Relaxed surfaces of CdZnTe2 (R3m)

Miller indices refer to the conventional cell with roughly a = 4.4 Å, c = 21.8 Å. A slab's termination, or an adsorbate's site, needn't be the most stable one. Unless it was free, the lattice is the bulk crystal's, which may come from another functional.

A (11-20) slab (7 Cd, 14 Te and 7 Zn atoms), relaxed in r2SCAN+rVV10:
28
Lattice="7.6954 0 0 2.5651 7.3209 0 0 0 27.7089" pbc="T T F"
Te 5.202 6.194 6.782
Te 7.718 2.833 7.175
Cd 0.345 0.13 7.642
Zn 5.413 3.841 7.836
Cd 6.3 7.204 9.162
Zn 8.893 3.538 9.413
Te 8.902 6.182 9.389
Te 3.761 2.712 9.504
Te 5.093 6.208 11.545
Cd 10.191 7.262 11.631
Te 7.636 2.757 11.657
Zn 5.075 3.564 11.683
Te 3.777 2.749 13.854
Zn 8.916 3.558 13.854
Te 8.91 6.191 13.854
Cd 6.318 7.243 13.854
Zn 5.075 3.564 16.026
Te 7.636 2.757 16.052
Cd 10.191 7.262 16.078
Te 5.093 6.208 16.164
Te 3.761 2.712 18.205
Zn 8.893 3.538 18.296
Te 8.902 6.182 18.32
Cd 6.3 7.204 18.547
Zn 5.413 3.841 19.873
Cd 0.345 0.13 20.067
Te 7.718 2.833 20.534
Te 5.202 6.194 20.927

A (01-18) slab (7 Cd, 14 Te and 7 Zn atoms), relaxed in r2SCAN+rVV10 with the first 12 atoms held:
28
Lattice="4.443 0 0 0 12.6046 0 0 0 27.975" pbc="T T F"
Te 0 1.6 11.66
Cd 2.221 3.271 11.794
Te 0 8.035 11.846
Zn 2.221 9.543 11.752
Te 2.221 11.072 13.894
Cd 0 0.139 14.029
Zn 0 6.411 13.987
Te 2.221 4.902 14.081
Te 0 7.94 16.129
Zn 2.221 3.279 16.222
Te 0 1.77 16.315
Cd 2.221 9.611 16.264
Te 0 7.854 6.881
Te 0 1.474 7.3
Cd 2.221 9.202 7.746
Zn 2.221 2.678 7.975
Te 2.221 4.813 9.437
Cd 0 6.557 9.374
Zn 0 0.063 9.506
Te 2.221 11.176 9.673
Te 2.221 4.791 18.406
Te 2.221 11.362 18.43
Zn 0 0.251 18.547
Cd 0 6.52 18.568
Zn 2.221 9.344 20.052
Cd 2.221 2.71 20.196
Te 0 8.207 20.809
Te 0 1.292 20.954

A (10-14) slab (10 Cd, 20 Te and 10 Zn atoms), relaxed in r2SCAN+rVV10 with the first 20 atoms held:
40
Lattice="8.8859 0 0 0 8.9396 0 0 0 30.1647" pbc="T T F"
Te 0 6.698 11.88
Te 4.443 6.698 11.88
Te 0 2.041 12.011
Te 4.443 2.041 12.011
Cd 0 4.398 13.492
Cd 4.443 4.398 13.492
Zn 0 8.826 13.522
Zn 4.443 8.826 13.522
Te 2.221 8.907 15.031
Te 6.664 8.907 15.031
Te 2.221 4.25 15.162
Te 6.664 4.25 15.162
Cd 2.221 6.606 16.643
Cd 6.664 6.606 16.643
Zn 2.221 2.094 16.673
Zn 6.664 2.094 16.673
Te 0 2.175 18.182
Te 4.443 2.175 18.182
Te 0 6.458 18.313
Te 4.443 6.458 18.313
Cd 0 8.665 8.491
Te 2.599 8.695 8.652
Te 6.287 8.695 8.652
Te 1.999 4.493 8.79
Zn 4.443 4.508 8.757
Te 6.886 4.492 8.79
Cd 2.228 2.06 10.3
Cd 6.658 2.06 10.3
Zn 2.234 6.665 10.37
Zn 6.652 6.664 10.37
Zn 4.447 4.284 19.79
Zn 8.881 4.284 19.79
Cd 4.466 8.813 19.886
Cd 8.865 8.814 19.885
Te 2.221 4.107 21.304
Te 6.664 4.628 21.277
Zn 2.221 6.564 21.44
Te 2.222 0.067 21.654
Cd 6.665 2.057 21.722
Te 6.665 8.391 21.679

A (01-15) slab (5 Cd, 10 Te and 5 Zn atoms), relaxed in r2SCAN+rVV10 with the first 8 atoms held:
20
Lattice="4.443 0 0 2.2215 9.7325 0 0 0 27.8081" pbc="T T F"
Zn 4.443 1.008 11.498
Te 4.443 9.293 11.935
Cd 2.221 4.645 12.979
Te 4.443 2.988 13.232
Zn 4.443 8.205 14.392
Te 2.221 6.758 14.829
Cd 4.443 2.11 15.873
Te 2.221 0.452 16.126
Te 4.443 7.964 7.069
Cd 2.221 9.434 7.621
Te 4.443 2.106 9.002
Zn 2.221 3.439 9.278
Cd 4.443 7.401 9.856
Te 2.221 5.72 10.32
Zn 2.221 5.85 17.44
Te 4.443 4.355 17.514
Cd 4.443 9.126 18.87
Te 2.221 7.516 19.361
Zn 4.443 2.665 19.514
Te 2.221 1.748 20.464
